Relaxed structures: In0.5Ga0.5As/In0.75Ga0.25As0.5P0.5 on InP(001)

Each layer is strained to the substrate's lattice, and an alloy is one quasirandom cell.

A superlattice of the two layers (As36Ga18In30P12), relaxed in r2SCAN:
96
Lattice="8.3226 0 0 0 8.3226 0 0 0 35.1353" pbc="T T T"
Ga 8.277 4.157 0.637
Ga 4.22 0.047 0.712
In 8.269 0.009 0.725
Ga 4.202 4.116 0.697
As 2.067 4.123 1.96
As 2.194 0.034 2.085
As 6.25 4.227 2.093
As 6.129 8.246 2.238
In 2.116 2.122 3.639
In 2.118 6.199 3.563
Ga 6.199 6.191 3.591
In 6.216 2.121 3.665
As 8.22 6.237 4.985
As 4.26 6.13 5.11
As 0.012 2.072 5.163
As 4.159 2.189 5.267
Ga 4.199 4.206 6.649
In 8.29 4.21 6.64
In 4.196 8.277 6.648
In 8.281 8.262 6.649
As 2.187 4.27 8.051
As 6.139 4.168 8.161
As 2.077 8.208 8.175
As 6.239 0.001 8.285
In 2.113 2.118 9.566
Ga 6.202 2.124 9.589
Ga 2.12 6.196 9.56
Ga 6.209 6.206 9.572
As 0.004 6.122 10.867
As 8.218 2.205 10.985
As 4.163 6.235 10.976
As 4.259 2.084 11.094
Ga 4.187 4.204 12.401
Ga 8.283 4.21 12.41
Ga 4.194 8.277 12.394
In 8.297 8.284 12.35
As 2.088 4.184 13.718
As 6.218 4.282 13.826
As 2.172 8.304 13.768
As 6.157 8.203 13.857
In 2.126 2.093 15.289
In 6.202 2.081 15.274
Ga 6.202 6.246 15.335
In 2.111 6.233 15.361
As 8.317 2.088 16.774
As 8.199 6.228 16.767
As 4.173 2.004 16.902
As 4.278 6.316 16.874
Ga 4.212 0.006 18.321
In 8.278 0.009 18.327
In 8.231 4.141 18.365
In 4.233 4.157 18.379
As 2.189 8.311 19.72
As 2.075 4.173 19.818
As 6.137 0.106 19.862
P 6.226 4.048 19.941
In 2.132 2.06 21.33
Ga 6.191 2.118 21.339
In 6.221 6.209 21.294
In 2.108 6.268 21.342
P 8.219 2.082 22.617
P 8.312 6.238 22.717
P 4.261 2.096 22.809
As 4.182 6.231 22.926
In 8.259 0.024 24.104
In 8.311 4.136 24.149
Ga 4.231 0.078 24.158
Ga 4.184 4.087 24.21
As 2.168 0.03 25.506
P 6.153 0.02 25.535
P 2.186 4.131 25.532
P 6.145 4.144 25.558
In 6.223 2.068 27.036
In 2.15 6.212 27.035
In 6.179 6.258 26.994
In 2.094 2.11 27.079
P 8.304 2.096 28.481
As 8.302 6.221 28.513
As 4.175 1.993 28.653
As 4.192 6.335 28.692
In 8.304 0.064 29.997
Ga 4.183 0.029 30.118
In 4.226 4.141 30.13
In 8.246 4.089 30.05
As 2.145 0.033 31.492
As 2.058 4.137 31.547
As 6.183 0.118 31.572
P 6.252 4.041 31.645
In 6.267 6.21 32.986
In 2.054 6.253 33.034
In 2.105 2.08 33.129
Ga 6.223 2.123 33.064
P 8.196 2.157 34.436
P 4.292 2.083 34.515
P 8.306 6.166 34.491
As 4.178 6.246 34.551
